Relaxed point defects in Al2ZnGeN4 (Pmn21)

Each is one defect in a periodic cell, named by the atoms that it adds and removes. Nearby atoms may have rearranged, and its site needn't be the most stable one. Unless it was free, the lattice is the bulk crystal's, which may come from another functional.

Hf in place of one Al atom (Al15Ge8HfN32Zn8, charge -1), loosely relaxed in r2SCAN:
64
Lattice="6.3177 5.4027 -5.0973 6.3177 -5.4027 -5.0973 -6.3177 5.4027 -5.0973" pbc="T T T"
N 6.309 4.349 -13.402
Al 4.713 3.559 -12.752
Al 7.881 3.572 -12.71
Ge 3.169 6.345 -12.745
N 1.516 3.692 -10.957
N 9.468 1.046 -10.887
N 4.824 3.511 -10.855
N 3.158 6.45 -10.869
N 1.461 8.937 -10.881
N 7.777 3.541 -10.839
N 6.361 0.876 -10.708
Hf 1.696 1.717 -10.355
Al 7.91 1.8 -10.192
Zn 3.2 4.527 -10.205
Ge 6.306 4.465 -10.198
Al 1.561 7.19 -10.197
Al 4.879 1.8 -10.032
N 3.404 0.785 -9.922
N -1.72 7.246 -8.37
N 6.278 -0.993 -8.338
N -1.68 1.855 -8.336
N 8.012 1.851 -8.316
N -0.008 4.394 -8.332
N 6.326 4.407 -8.321
N 1.643 7.231 -8.319
N 9.489 -0.851 -8.161
N 1.617 1.903 -8.244
N 4.81 1.949 -8.157
N 3.166 4.549 -8.157
N 3.146 -1 -8.031
Ge 3.232 0.912 -7.89
Al 7.885 -1.767 -7.765
Zn -0.022 0.896 -7.68
Al -1.608 3.635 -7.69
Al 7.914 3.626 -7.675
Al 1.571 3.651 -7.651
Zn -0.073 6.33 -7.665
Ge 3.145 6.351 -7.662
Al 4.74 -1.825 -7.638
Zn 6.371 0.908 -7.601
Al 4.757 3.666 -7.598
N 3.144 1.018 -5.901
N 4.875 -1.869 -5.763
N -1.463 3.525 -5.81
N 1.477 3.615 -5.798
N -0.032 0.84 -5.657
N 4.79 3.563 -5.734
N 6.213 -4.628 -5.648
N 6.305 0.882 -5.58
Al 1.57 1.803 -5.272
Zn 3.154 -0.861 -5.158
Al 4.672 1.776 -5.153
Al 4.713 -3.609 -5.109
Ge 6.314 -0.906 -5.101
Al -1.563 1.791 -5.124
Ge 6.283 4.403 -5.078
Ge -0.02 4.483 -5.117
Zn 3.143 4.516 -5.107
Zn -3.146 4.3 -5.026
N 1.56 1.936 -3.433
N -1.681 1.836 -3.244
N 3.146 -0.851 -3.101
Zn 0.014 0.931 -2.64
Ge 3.007 1.021 -2.541

Hf in place of one Al atom (Al15Ge8HfN32Zn8, charge -3), loosely relaxed in r2SCAN:
64
Lattice="6.3177 5.4027 -5.0973 6.3177 -5.4027 -5.0973 -6.3177 5.4027 -5.0973" pbc="T T T"
N 6.284 4.329 -13.382
Al 4.605 3.566 -12.686
Al 7.88 3.583 -12.702
N 2.34 3.332 -11.423
N 9.457 1.078 -10.898
N 3.154 6.443 -10.873
N 1.45 8.922 -10.854
N 4.929 3.537 -10.813
N 7.814 3.554 -10.831
N 6.358 0.897 -10.658
Hf 1.689 1.845 -10.362
Al 7.907 1.816 -10.171
Zn 3.225 4.512 -10.192
Ge 6.36 4.491 -10.18
Al 1.538 7.156 -10.183
Ge -0.043 9.825 -10.158
Al 4.878 1.831 -10.007
Ge 0.096 4.319 -10.034
N 3.384 0.839 -9.893
N 9.562 -0.745 -8.356
N 6.324 -1.025 -8.324
N 7.987 1.847 -8.292
N -1.672 1.887 -8.315
N 6.335 4.422 -8.302
N -1.798 7.248 -8.309
N 1.633 7.242 -8.306
N 1.626 1.914 -8.167
N 4.847 1.939 -8.132
N -0.106 4.482 -8.115
N 3.161 4.555 -8.14
Al 8.017 -1.8 -7.957
N 3.154 -0.995 -8.026
Ge 3.238 0.929 -7.883
Zn -0.024 0.889 -7.704
Ge 9.49 0.956 -7.669
Al 1.512 3.68 -7.654
Ge 3.141 6.371 -7.661
Al 4.762 -1.817 -7.607
Al -1.649 3.647 -7.627
Al 7.899 3.615 -7.647
Al 4.771 3.656 -7.593
Zn -0.127 6.387 -7.615
Zn 6.375 0.851 -7.523
N 3.169 1.011 -5.901
N 1.476 3.634 -5.787
N 4.836 -1.857 -5.749
N -0.04 0.852 -5.674
N -1.501 3.53 -5.747
N 4.82 3.521 -5.737
N 6.173 -4.615 -5.648
N 6.312 0.797 -5.509
Al 1.58 1.798 -5.344
Zn 3.192 -0.863 -5.151
Zn 3.182 4.541 -5.22
Al 4.71 -3.582 -5.097
Al 4.688 1.73 -5.097
Al -1.57 1.787 -5.112
Ge -0.03 4.493 -5.11
Zn -3.183 4.347 -5.005
N 1.565 1.877 -3.53
N -1.682 1.841 -3.24
N 3.121 -0.927 -3.127
Zn 0.032 0.955 -2.615
Ge 2.908 0.937 -2.513

Hf in place of one Al atom (Al15Ge8HfN32Zn8, charge -2, atomic moments summing to 0.6 μB), loosely relaxed in r2SCAN:
64
Lattice="6.3177 5.4027 -5.0973 6.3177 -5.4027 -5.0973 -6.3177 5.4027 -5.0973" pbc="T T T"
N 6.294 4.332 -13.394
Al 4.684 3.533 -12.739
Al 7.874 3.568 -12.709
Ge 3.169 6.351 -12.74
N 9.461 1.054 -10.881
N 1.489 3.737 -10.95
N 3.156 6.453 -10.863
N 1.454 8.933 -10.865
N 4.827 3.52 -10.844
N 7.773 3.543 -10.839
N 6.368 0.879 -10.703
Hf 1.765 1.688 -10.504
Al 7.909 1.81 -10.181
Zn 3.182 4.512 -10.209
Ge 6.308 4.472 -10.194
Al 1.552 7.187 -10.193
Al 4.878 1.806 -10.031
N 3.443 0.757 -9.901
N -1.718 7.231 -8.388
N 6.286 -0.995 -8.337
N -1.676 1.851 -8.323
N 1.622 1.887 -8.285
N 8.013 1.865 -8.305
N -0.009 4.397 -8.319
N 6.333 4.408 -8.319
N 1.641 7.225 -8.315
N 9.489 -0.839 -8.168
N 4.814 1.957 -8.151
N 3.168 4.549 -8.155
N 3.143 -1.011 -8.018
Ge 3.219 0.916 -7.912
Al 7.904 -1.773 -7.736
Zn 0.001 0.892 -7.703
Al -1.603 3.629 -7.688
Al 1.573 3.622 -7.678
Al 7.93 3.656 -7.659
Zn -0.081 6.329 -7.662
Ge 3.146 6.351 -7.658
Al 4.744 -1.825 -7.636
Zn 6.37 0.909 -7.601
Al 4.762 3.671 -7.596
N 3.139 1.022 -5.907
N 4.868 -1.865 -5.762
N -1.458 3.518 -5.806
N 1.475 3.613 -5.814
N -0.032 0.843 -5.663
N 4.787 3.571 -5.735
N 6.176 -4.617 -5.637
N 6.292 0.893 -5.581
Al 1.567 1.805 -5.271
Zn 3.155 -0.857 -5.161
Al 4.667 1.782 -5.16
Al 4.712 -3.6 -5.096
Ge 6.304 -0.897 -5.09
Al -1.561 1.787 -5.12
Ge 6.277 4.422 -5.071
Ge -0.016 4.482 -5.115
Zn 3.136 4.517 -5.111
Zn -3.149 4.292 -5.024
N 1.546 1.949 -3.439
N -1.679 1.833 -3.241
N 3.171 -0.87 -3.122
Zn 0.031 0.92 -2.612
Ge 2.991 1.024 -2.51

Hf in place of one Al atom (Al15Ge8HfN32Zn8, atomic moments summing to 0.7 μB), loosely relaxed in r2SCAN:
64
Lattice="6.3177 5.4027 -5.0973 6.3177 -5.4027 -5.0973 -6.3177 5.4027 -5.0973" pbc="T T T"
N 6.319 4.361 -13.39
Al 4.735 3.595 -12.736
Al 7.902 3.585 -12.725
Ge 3.151 6.341 -12.717
N 3.332 0.952 -10.985
N 9.464 1.041 -10.851
N 4.84 3.556 -10.851
N 1.533 3.661 -10.855
N 1.491 8.96 -10.854
N 7.798 3.551 -10.847
N 3.173 6.457 -10.843
N 6.352 0.871 -10.681
Al 4.795 1.794 -10.194
Al 7.901 1.804 -10.173
Ge 0.005 4.509 -10.167
Zn 3.207 4.546 -10.161
Ge 6.325 4.463 -10.169
Al 1.583 7.204 -10.187
Hf 1.632 1.712 -10.096
N -1.647 7.271 -8.368
N 6.316 -1.028 -8.28
N -1.689 1.848 -8.296
N 7.988 1.841 -8.294
N 4.649 1.861 -8.317
N -0.015 4.418 -8.292
N 6.318 4.361 -8.297
N 1.677 7.243 -8.308
N 3.168 -0.933 -8.1
N 9.493 -0.86 -8.126
N 1.526 1.946 -8.051
N 3.151 4.543 -8.11
Al 7.917 -1.783 -7.654
Ge 3.107 0.931 -7.73
Al 4.751 -1.815 -7.613
Zn -0.081 0.874 -7.572
Zn 6.309 0.914 -7.638
Al -1.58 3.606 -7.636
Al 4.729 3.602 -7.641
Al 7.905 3.601 -7.642
Zn -0.004 6.342 -7.637
Ge 3.163 6.349 -7.625
Al 1.549 3.702 -7.539
N 3.154 1.015 -5.805
N 4.808 3.536 -5.769
N -1.468 3.555 -5.751
N 4.873 -1.858 -5.734
N 1.492 3.597 -5.677
N 6.211 -4.621 -5.599
N 6.322 0.888 -5.598
N -0.005 0.863 -5.545
Al 4.707 -3.607 -5.074
Zn 3.166 -0.909 -5.133
Al -1.567 1.811 -5.071
Al 1.588 1.803 -5.115
Al 4.726 1.785 -5.141
Ge 6.29 4.398 -5.074
Zn -3.138 4.479 -5.063
Ge -0.008 4.485 -5.052
Zn 3.176 4.518 -5.073
N -1.66 1.838 -3.191
N 1.683 1.846 -3.201
N 3.162 -0.899 -3.081
Zn 0.006 0.887 -2.563
Ge 3.211 0.912 -2.635

Hf in place of one Al atom (Al39Ge20HfN80Zn20, charge +1), relaxed in r2SCAN:
160
Lattice="12.6355 0 0 6.3177 -5.4027 -10.1945 6.3177 10.8053 -5.0973" pbc="T T T"
N 10.964 1.847 -13.4
N 14.31 1.85 -13.402
N 17.274 1.848 -13.403
N 20.628 1.845 -13.4
N 12.63 4.373 -13.404
N 18.951 4.373 -13.403
N 15.791 4.536 -13.233
N 22.111 4.533 -13.234
Zn 12.638 0.906 -12.736
Ge 15.792 0.936 -12.728
Zn 18.948 0.919 -12.742
Ge 22.116 0.94 -12.731
Al 11.047 3.601 -12.729
Al 14.212 3.6 -12.73
Al 17.375 3.6 -12.734
Al 20.533 3.604 -12.737
Zn 12.601 6.293 -12.708
Ge 15.833 6.319 -12.684
Zn 18.966 6.305 -12.728
Ge 22.109 6.332 -12.725
N 11.156 -1.85 -10.854
N 14.12 -1.842 -10.851
N 17.476 -1.845 -10.852
N 7.804 -1.702 -10.9
N 9.481 1.048 -10.854
N 15.791 1.037 -10.851
N 14.119 3.56 -10.851
N 17.462 3.573 -10.853
N 20.436 3.567 -10.855
N 22.115 6.437 -10.853
N 11.152 3.565 -10.849
N 15.805 6.43 -10.828
N 12.635 0.874 -10.683
N 18.937 0.91 -10.685
N 12.639 6.274 -10.678
N 18.957 6.278 -10.682
Hf 7.894 -3.609 -10.236
Al 11.13 -3.606 -10.183
Al 14.214 -3.598 -10.183
Al 17.311 -3.601 -10.187
Zn 9.523 -0.856 -10.177
Ge 12.642 -0.924 -10.178
Zn 15.787 -0.894 -10.186
Ge 18.916 -0.87 -10.178
Al 11.064 1.81 -10.185
Al 14.21 1.803 -10.182
Al 17.359 1.824 -10.183
Al 20.531 1.816 -10.188
Zn 9.473 4.5 -10.186
Ge 12.638 4.47 -10.173
Zn 15.788 4.491 -10.171
Ge 18.952 4.476 -10.182
Al 11.06 7.202 -10.185
Al 14.215 7.205 -10.183
Al 17.386 7.203 -10.174
Al 20.534 7.202 -10.186
N 10.963 -3.558 -8.304
N 14.314 -3.556 -8.302
N 17.277 -3.555 -8.307
N 6.322 -1.032 -8.31
N 12.635 -1.03 -8.302
N 7.993 1.846 -8.305
N 10.964 1.845 -8.302
N 14.308 1.843 -8.297
N 17.275 1.847 -8.298
N 12.636 4.371 -8.299
N 18.953 4.373 -8.307
N 7.992 7.245 -8.302
N 10.96 7.24 -8.305
N 14.309 7.246 -8.303
N 17.276 7.24 -8.299
N 8.002 -3.549 -8.212
N 9.478 -0.869 -8.134
N 15.796 -0.869 -8.132
N 9.475 4.531 -8.136
N 15.79 4.528 -8.128
Al 7.902 -1.76 -7.596
Al 11.058 -1.797 -7.634
Al 14.218 -1.799 -7.639
Al 17.37 -1.796 -7.636
Zn 6.316 0.917 -7.639
Ge 9.479 0.941 -7.631
Zn 12.635 0.909 -7.633
Ge 15.792 0.934 -7.627
Al 7.898 3.606 -7.641
Al 11.051 3.605 -7.64
Al 14.215 3.6 -7.63
Al 17.372 3.609 -7.641
Ge 9.475 6.331 -7.633
Zn 12.635 6.309 -7.64
Ge 15.79 6.33 -7.63
Zn 18.951 6.306 -7.638
Al 7.897 8.999 -7.647
Al 11.06 8.991 -7.641
Al 14.216 9.002 -7.638
Al 17.361 8.994 -7.642
N 4.841 -1.847 -5.757
N 11.15 -1.848 -5.754
N 14.118 -1.846 -5.757
N 9.479 1.031 -5.758
N 7.805 3.558 -5.757
N 11.147 3.559 -5.758
N 17.475 3.56 -5.76
N 9.475 6.435 -5.756
N 15.785 6.42 -5.755
N 11.159 8.948 -5.759
N 14.118 8.95 -5.755
N 17.437 8.922 -5.759
N 7.795 8.964 -5.756
N 7.804 -1.835 -5.733
N 15.792 1.033 -5.744
N 14.119 3.55 -5.741
N 6.323 0.871 -5.592
N 12.638 0.871 -5.57
N 6.317 6.271 -5.585
N 12.633 6.27 -5.589
Ge 6.315 -0.926 -5.075
Zn 9.485 -0.901 -5.083
Ge 12.635 -0.937 -5.088
Zn 15.797 -0.916 -5.11
Al 4.752 1.805 -5.111
Al 7.898 1.802 -5.094
Al 11.055 1.804 -5.095
Al 14.212 1.799 -5.073
Ge 6.323 4.47 -5.086
Zn 9.474 4.499 -5.09
Ge 12.629 4.472 -5.094
Zn 15.802 4.492 -5.103
Al 7.893 7.194 -5.09
Al 11.06 7.193 -5.092
Al 14.21 7.194 -5.091
Al 17.364 7.174 -5.089
Ge 6.272 9.806 -5.083
Zn 9.497 9.836 -5.081
Ge 12.641 9.865 -5.085
Zn 15.781 9.893 -5.091
N 6.315 -1.03 -3.202
N 12.63 -1.046 -3.211
N 7.994 1.85 -3.211
N 14.318 1.845 -3.152
N 4.666 1.852 -3.228
N 10.951 1.851 -3.21
N 6.323 4.375 -3.208
N 12.626 4.381 -3.217
N 3.163 -0.888 -3.055
N 9.474 -0.87 -3.036
N 9.476 4.536 -3.035
N 15.813 4.542 -3.05
Ge 3.212 0.908 -2.595
Zn 12.6 0.882 -2.598
Al 14.226 3.655 -2.596
Zn 6.333 0.905 -2.543
Ge 9.469 0.931 -2.539
Al 4.746 3.609 -2.549
Al 7.901 3.606 -2.542
Al 11.05 3.609 -2.549
N 3.291 0.961 -0.708
N 9.45 1.025 -0.665
N 12.504 0.793 -0.533
N 6.348 0.86 -0.492

Hf in place of one Al atom (Al15Ge8HfN32Zn8, charge +1), loosely relaxed in HSE06:
64
Lattice="6.3177 5.4027 -5.0973 6.3177 -5.4027 -5.0973 -6.3177 5.4027 -5.0973" pbc="T T T"
N 6.316 4.365 -13.415
Al 4.736 3.604 -12.737
Al 7.898 3.599 -12.741
Ge 3.163 6.344 -12.736
N 3.284 0.97 -10.908
N 9.453 1.038 -10.876
N 4.838 3.553 -10.851
N 7.791 3.554 -10.86
N 1.483 3.696 -10.9
N 3.166 6.463 -10.87
N 1.474 8.975 -10.856
N 6.346 0.861 -10.69
Hf 1.578 1.795 -10.236
Al 4.806 1.796 -10.187
Al 7.896 1.802 -10.189
Ge 6.322 4.464 -10.186
Zn 3.2 4.556 -10.184
Al 1.579 7.211 -10.198
N 6.309 -1.029 -8.321
N -1.673 1.845 -8.311
N 4.63 1.841 -8.308
N 8.002 1.847 -8.306
N 6.316 4.349 -8.32
N 0.01 4.362 -8.318
N -1.659 7.255 -8.315
N 1.682 7.253 -8.319
N 1.689 1.849 -8.214
N 3.159 -0.865 -8.128
N 9.495 -0.853 -8.144
N 3.157 4.541 -8.132
Al 7.911 -1.751 -7.693
Al 4.741 -1.801 -7.643
Zn -0.028 0.884 -7.613
Ge 3.19 0.914 -7.588
Zn 6.324 0.91 -7.649
Al -1.574 3.597 -7.645
Al 1.588 3.636 -7.594
Al 4.73 3.599 -7.648
Al 7.901 3.601 -7.646
Zn 0.016 6.314 -7.645
Ge 3.153 6.344 -7.643
N 4.855 -1.848 -5.756
N 4.812 3.535 -5.769
N -1.463 3.552 -5.765
N 3.156 1.022 -5.728
N 1.482 3.555 -5.722
N 6.197 -4.605 -5.626
N 0.005 0.864 -5.565
N 6.307 0.9 -5.593
Al 4.682 -3.602 -5.094
Zn 3.152 -0.927 -5.102
Ge 6.288 -0.873 -5.083
Al -1.571 1.805 -5.094
Al 1.576 1.797 -5.07
Al 4.734 1.803 -5.093
Zn -3.136 4.441 -5.086
Ge 6.278 4.415 -5.088
Ge -0.001 4.475 -5.087
Zn 3.163 4.513 -5.101
N 1.689 1.844 -3.15
N -1.686 1.852 -3.214
N 3.166 -0.885 -3.05
Zn -0.032 0.878 -2.6
Ge 3.207 0.906 -2.592

Hf in place of one Al atom (Al15Ge8HfN32Zn8, atomic moments summing to 0.6 μB), loosely relaxed in HSE06:
64
Lattice="6.3177 5.4027 -5.0973 6.3177 -5.4027 -5.0973 -6.3177 5.4027 -5.0973" pbc="T T T"
N 6.322 4.364 -13.409
Al 4.74 3.609 -12.733
Al 7.909 3.602 -12.739
Ge 3.165 6.347 -12.723
N 1.526 3.781 -10.976
N 3.311 0.981 -10.86
N 9.458 1.053 -10.864
N 7.802 3.558 -10.855
N 3.17 6.465 -10.858
N 4.847 3.557 -10.849
N 1.473 8.964 -10.845
N 6.358 0.873 -10.672
Hf 1.451 1.833 -10.345
Al 4.804 1.799 -10.161
Al 7.902 1.809 -10.176
Zn 3.203 4.547 -10.175
Ge 6.327 4.463 -10.189
Al 1.574 7.197 -10.188
Ge 0.009 4.469 -10.148
N 6.311 -1.027 -8.34
N 4.65 1.83 -8.285
N 8 1.847 -8.292
N -1.68 1.854 -8.29
N 6.316 4.335 -8.324
N 0.005 4.406 -8.274
N -1.665 7.262 -8.302
N 1.687 7.255 -8.309
N 9.516 -0.838 -8.17
N 1.707 1.826 -8.245
N 3.171 -0.878 -8.12
N 3.158 4.538 -8.12
Al 7.925 -1.724 -7.726
Al 4.75 -1.804 -7.646
Zn 0.002 0.913 -7.642
Ge 3.181 0.912 -7.595
Zn 6.326 0.897 -7.618
Al -1.571 3.607 -7.636
Al 1.577 3.593 -7.63
Al 4.73 3.585 -7.64
Al 7.902 3.602 -7.633
Ge -3.106 6.317 -7.63
Zn 0.015 6.335 -7.625
Ge 3.157 6.345 -7.632
N 4.857 -1.844 -5.765
N 4.808 3.505 -5.763
N -1.467 3.558 -5.76
N 6.119 -4.66 -5.671
N 3.157 1.012 -5.715
N 1.486 3.548 -5.731
N 0.01 0.865 -5.562
N 6.306 0.87 -5.562
Al 4.7 -3.586 -5.069
Zn 3.164 -0.921 -5.09
Al -1.569 1.812 -5.097
Al 1.584 1.796 -5.063
Al 4.736 1.777 -5.078
Ge 6.269 4.397 -5.085
Zn -3.144 4.475 -5.073
Ge 0.002 4.479 -5.102
Zn 3.17 4.516 -5.124
N -1.686 1.848 -3.22
N 1.686 1.848 -3.124
N 3.163 -0.877 -3.032
Zn -0.041 0.861 -2.618

Hf in place of one Al atom (Al15Ge8HfN32Zn8, charge -1), loosely relaxed in HSE06:
64
Lattice="6.3177 5.4027 -5.0973 6.3177 -5.4027 -5.0973 -6.3177 5.4027 -5.0973" pbc="T T T"
N 6.308 4.341 -13.408
Al 4.71 3.558 -12.753
Al 7.882 3.57 -12.71
Ge 3.168 6.347 -12.745
N 1.512 3.683 -10.952
N 9.471 1.054 -10.891
N 4.828 3.514 -10.854
N 3.158 6.459 -10.875
N 1.457 8.94 -10.878
N 7.772 3.542 -10.838
N 6.361 0.871 -10.705
Hf 1.691 1.722 -10.35
Al 7.91 1.801 -10.194
Zn 3.199 4.532 -10.207
Ge 6.306 4.461 -10.197
Al 1.56 7.192 -10.197
Al 4.879 1.801 -10.034
N 3.396 0.799 -9.923
N -1.729 7.245 -8.37
N 6.281 -1.002 -8.343
N -1.685 1.855 -8.335
N 8.019 1.852 -8.316
N -0.008 4.386 -8.338
N 6.326 4.397 -8.327
N 1.648 7.23 -8.319
N 9.487 -0.845 -8.156
N 1.627 1.901 -8.244
N 4.8 1.945 -8.157
N 3.165 4.554 -8.151
N 3.146 -0.993 -8.021
Ge 3.228 0.913 -7.888
Al 7.887 -1.772 -7.763
Zn -0.02 0.894 -7.681
Al -1.609 3.636 -7.692
Al 1.571 3.648 -7.652
Al 7.916 3.628 -7.675
Zn -0.074 6.327 -7.669
Ge 3.144 6.352 -7.661
Al 4.74 -1.825 -7.637
Zn 6.371 0.906 -7.605
Al 4.755 3.663 -7.599
N 3.145 1.025 -5.904
N 4.879 -1.868 -5.761
N -1.457 3.525 -5.81
N 1.47 3.617 -5.798
N -0.033 0.832 -5.651
N 4.793 3.564 -5.734
N 6.223 -4.63 -5.639
N 6.307 0.875 -5.577
Al 1.569 1.804 -5.277
Zn 3.153 -0.856 -5.16
Al 4.674 1.776 -5.156
Al 4.718 -3.607 -5.109
Ge 6.316 -0.91 -5.101
Al -1.561 1.792 -5.125
Ge 6.282 4.4 -5.078
Ge -0.02 4.482 -5.116
Zn 3.14 4.518 -5.11
Zn -3.141 4.305 -5.026
N 1.571 1.93 -3.437
N -1.687 1.835 -3.243
N 3.145 -0.838 -3.092
Zn 0.013 0.927 -2.647
Ge 3.009 1.027 -2.537

Hf in place of one Al atom (Al15Ge8HfN32Zn8, charge -3), loosely relaxed in HSE06:
64
Lattice="6.3177 5.4027 -5.0973 6.3177 -5.4027 -5.0973 -6.3177 5.4027 -5.0973" pbc="T T T"
N 6.28 4.318 -13.386
Al 4.595 3.56 -12.681
Al 7.88 3.584 -12.703
N 2.351 3.309 -11.432
N 9.459 1.087 -10.901
N 3.151 6.451 -10.878
N 1.446 8.928 -10.85
N 4.932 3.54 -10.809
N 7.81 3.555 -10.831
N 6.358 0.893 -10.654
Hf 1.69 1.841 -10.357
Al 7.907 1.818 -10.172
Zn 3.216 4.514 -10.198
Ge 6.36 4.488 -10.179
Al 1.535 7.16 -10.183
Ge -0.044 9.826 -10.155
Al 4.879 1.833 -10.006
Ge 0.112 4.316 -10.042
N 3.381 0.854 -9.888
N 9.56 -0.738 -8.351
N 6.325 -1.032 -8.332
N -1.679 1.889 -8.312
N 7.992 1.851 -8.291
N 6.334 4.413 -8.306
N -1.808 7.242 -8.306
N 1.639 7.241 -8.305
N 1.63 1.909 -8.166
N 4.835 1.935 -8.129
N -0.108 4.473 -8.132
N 3.16 4.56 -8.136
Al 8.02 -1.804 -7.958
N 3.155 -0.988 -8.019
Ge 3.234 0.928 -7.88
Zn -0.029 0.884 -7.705
Ge 9.488 0.96 -7.667
Al 1.512 3.675 -7.659
Ge 3.14 6.371 -7.659
Al 4.763 -1.817 -7.606
Al -1.651 3.649 -7.628
Al 7.901 3.619 -7.645
Al 4.769 3.654 -7.592
Zn -0.127 6.381 -7.618
Zn 6.376 0.85 -7.525
N 3.171 1.017 -5.902
N 1.47 3.635 -5.79
N 4.85 -1.854 -5.745
N -0.043 0.845 -5.668
N -1.495 3.53 -5.747
N 4.824 3.524 -5.735
N 6.182 -4.615 -5.639
N 6.311 0.791 -5.502
Al 1.578 1.798 -5.352
Zn 3.194 -0.863 -5.155
Zn 3.18 4.544 -5.222
Al 4.716 -3.581 -5.096
Al 4.689 1.733 -5.097
Al -1.57 1.788 -5.112
Ge -0.029 4.492 -5.111
Zn -3.177 4.357 -5.006
N 1.574 1.873 -3.537
N -1.688 1.84 -3.238
N 3.121 -0.912 -3.121
Zn 0.032 0.949 -2.621
Ge 2.902 0.941 -2.507

Hf in place of one Al atom (Al15Ge8HfN32Zn8, charge -2, atomic moments summing to 0.6 μB), loosely relaxed in HSE06:
64
Lattice="6.3177 5.4027 -5.0973 6.3177 -5.4027 -5.0973 -6.3177 5.4027 -5.0973" pbc="T T T"
N 6.293 4.327 -13.399
Al 4.684 3.532 -12.741
Al 7.874 3.568 -12.711
Ge 3.168 6.352 -12.74
N 9.464 1.062 -10.886
N 1.488 3.725 -10.948
N 3.156 6.462 -10.869
N 1.448 8.935 -10.864
N 4.831 3.522 -10.843
N 7.768 3.543 -10.839
N 6.366 0.875 -10.701
Hf 1.761 1.69 -10.493
Al 7.908 1.809 -10.184
Zn 3.182 4.517 -10.211
Ge 6.307 4.47 -10.194
Al 1.55 7.188 -10.194
Al 4.877 1.805 -10.032
N 3.431 0.775 -9.899
N -1.726 7.23 -8.388
N 6.286 -1.003 -8.344
N -1.682 1.85 -8.323
N 1.63 1.884 -8.274
N 8.018 1.866 -8.305
N -0.007 4.386 -8.329
N 6.333 4.398 -8.325
N 1.646 7.224 -8.315
N 9.488 -0.835 -8.162
N 4.803 1.953 -8.15
N 3.168 4.555 -8.15
N 3.142 -1.003 -8.01
Ge 3.215 0.916 -7.907
Al 7.904 -1.775 -7.736
Zn 0.002 0.892 -7.702
Al -1.604 3.629 -7.692
Al 1.574 3.619 -7.676
Al 7.932 3.658 -7.66
Zn -0.082 6.323 -7.669
Ge 3.145 6.352 -7.656
Al 4.743 -1.825 -7.636
Zn 6.37 0.906 -7.604
Al 4.761 3.668 -7.597
N 3.141 1.029 -5.906
N 4.875 -1.865 -5.761
N -1.455 3.521 -5.808
N 1.469 3.617 -5.812
N -0.034 0.836 -5.654
N 4.791 3.572 -5.734
N 6.186 -4.619 -5.632
N 6.294 0.884 -5.578
Al 1.567 1.807 -5.274
Zn 3.156 -0.853 -5.165
Al 4.67 1.782 -5.163
Al 4.718 -3.602 -5.098
Ge 6.31 -0.903 -5.093
Al -1.56 1.789 -5.121
Ge 6.276 4.423 -5.071
Ge -0.017 4.482 -5.115
Zn 3.135 4.52 -5.113
Zn -3.148 4.301 -5.026
N 1.562 1.942 -3.437
N -1.687 1.833 -3.241
N 3.171 -0.858 -3.118
Zn 0.027 0.916 -2.619
Ge 2.998 1.024 -2.503
